Relaxed crystal structures

CuNbO3 (R3c), relaxed in HSEsol:
{"group": "R3c", "cell": {"a": 5.169, "c": 14.003}, "sites": [["Nb", "6a", 0, 0, 0], ["Cu", "6a", 0, 0, 0.241], ["O", "18b", 0.0535, 0.3357, 0.0712]]}
